Relaxed structures: Sr(111) on HfC(110) (rock salt structure)

The metal film is strained to fit the substrate, and the learned potential PET-MAD placed it. DFT then relaxed the substrate's upper half and the film's two nearest planes, with the rest of the film rigid.

The strained film alone (32 Sr atoms), relaxed in r2SCAN+rVV10:
32
Lattice="-9.8222 -4.6302 0 6.5481 -9.2605 0 0 0 30.4005" pbc="T T F"
Sr -0.482 -12.489 14.218
Sr -5.792 -7.255 14.328
Sr -2.959 -4.38 14.347
Sr -4.608 -11.325 14.404
Sr 2.381 -9.621 14.389
Sr -1.739 -8.44 14.369
Sr 1.144 -5.57 14.386
Sr -0.051 -1.526 14.407
Sr -2.951 -12.971 17.833
Sr -0.098 -10.074 17.822
Sr -4.186 -8.907 17.847
Sr -1.308 -6.031 17.838
Sr -5.418 -4.864 17.843
Sr 1.564 -3.161 17.842
Sr -2.534 -1.977 17.844
Sr 2.784 -7.205 17.854
Sr -2.555 -10.572 21.355
Sr 4.402 -8.836 21.355
Sr 0.309 -7.678 21.355
Sr -3.783 -6.521 21.355
Sr -7.876 -5.363 21.355
Sr 3.174 -4.784 21.355
Sr -0.918 -3.627 21.355
Sr -5.011 -2.469 21.355
Sr -0.782 -12.309 24.857
Sr -4.875 -11.151 24.857
Sr 2.083 -9.415 24.857
Sr -2.01 -8.257 24.857
Sr -6.102 -7.1 24.857
Sr 0.855 -5.363 24.857
Sr -3.238 -4.206 24.857
Sr -0.373 -1.312 24.857

The substrate's slab alone (40 C and 40 Hf atoms), relaxed in r2SCAN+rVV10:
80
Lattice="-9.8222 -4.6302 0 6.5481 -9.2605 0 0 0 30.4005" pbc="T T F"
C -3.274 -11.576 5.5
C 0 -11.576 5.5
C -6.548 -6.946 5.5
C -3.274 -6.946 5.5
C 0 -6.946 5.5
C 3.274 -6.946 5.5
C -3.274 -2.316 5.5
C 0 -2.316 5.5
Hf -3.274 -9.26 5.58
Hf 0 -9.26 5.58
Hf 3.274 -9.26 5.58
Hf -6.548 -4.629 5.58
Hf -3.274 -4.629 5.58
Hf 0 -4.629 5.58
Hf 3.274 -4.629 5.58
Hf 0 0.001 5.58
C -4.911 -9.26 7.022
C -1.637 -9.26 7.022
C 1.637 -9.26 7.022
C 4.911 -9.26 7.022
C -8.186 -4.63 7.022
C -4.912 -4.63 7.022
C -1.637 -4.63 7.022
C 1.637 -4.63 7.022
Hf -1.637 -11.575 7.056
Hf -4.911 -6.945 7.056
Hf -1.637 -6.945 7.056
Hf 1.637 -6.945 7.056
Hf 4.912 -6.945 7.056
Hf -4.911 -2.315 7.056
Hf -1.637 -2.314 7.056
Hf 1.637 -2.315 7.056
C -3.274 -11.576 8.716
C 0 -11.576 8.716
Hf -3.274 -9.261 8.716
Hf 0 -9.261 8.716
Hf 3.274 -9.261 8.716
C -6.548 -6.945 8.716
C -3.274 -6.945 8.716
C 0 -6.945 8.716
C 3.274 -6.945 8.716
Hf -6.548 -4.63 8.716
Hf -3.274 -4.63 8.716
Hf 0 -4.63 8.716
Hf 3.274 -4.63 8.716
C -3.274 -2.315 8.716
C 0 -2.315 8.716
Hf 0 0 8.716
Hf -1.637 -11.575 10.376
C -4.911 -9.259 10.41
C -1.637 -9.259 10.41
C 1.637 -9.259 10.41
C 4.911 -9.259 10.41
Hf -4.912 -6.945 10.376
Hf -1.637 -6.945 10.376
Hf 1.637 -6.945 10.376
Hf 4.911 -6.945 10.376
C -8.185 -4.629 10.41
C -4.911 -4.629 10.41
C -1.637 -4.629 10.41
C 1.637 -4.629 10.41
Hf -4.912 -2.314 10.376
Hf -1.637 -2.314 10.376
Hf 1.637 -2.314 10.376
C -3.274 -11.576 11.931
C 0 -11.576 11.931
Hf -3.274 -9.259 11.851
Hf 0 -9.259 11.851
Hf 3.274 -9.259 11.851
C -6.548 -6.946 11.931
C -3.274 -6.946 11.931
C 0 -6.946 11.931
C 3.274 -6.946 11.931
Hf -6.548 -4.629 11.851
Hf -3.274 -4.629 11.851
Hf 0 -4.629 11.851
Hf 3.274 -4.629 11.851
C -3.274 -2.316 11.931
C 0 -2.316 11.931
Hf 0 0.001 11.851

The strained film alone (32 Sr atoms), relaxed in r2SCAN+rVV10:
32
Lattice="-9.8222 -4.6302 0 6.5481 -9.2605 0 0 0 30.4005" pbc="T T F"
Sr -0.309 -12.448 14.122
Sr -4.403 -11.296 14.118
Sr 2.551 -9.551 14.126
Sr -1.542 -8.395 14.126
Sr -5.628 -7.235 14.124
Sr 1.327 -5.496 14.121
Sr -2.773 -4.339 14.12
Sr 0.097 -1.449 14.129
Sr -2.71 -12.921 17.594
Sr 0.162 -10.037 17.592
Sr -3.937 -8.864 17.599
Sr 3.025 -7.134 17.601
Sr -1.071 -5.977 17.596
Sr -5.162 -4.824 17.593
Sr 1.792 -3.081 17.593
Sr -2.3 -1.931 17.587
Sr -2.304 -10.454 21.126
Sr -6.397 -9.296 21.126
Sr 4.653 -8.718 21.126
Sr 0.561 -7.56 21.126
Sr -3.532 -6.402 21.126
Sr -7.625 -5.245 21.126
Sr -0.667 -3.508 21.126
Sr -4.76 -2.351 21.126
Sr -0.531 -12.19 24.628
Sr -4.623 -11.033 24.628
Sr 2.334 -9.296 24.628
Sr -1.759 -8.139 24.628
Sr -5.851 -6.981 24.628
Sr 1.106 -5.245 24.628
Sr -2.986 -4.087 24.628
Sr -0.122 -1.193 24.628
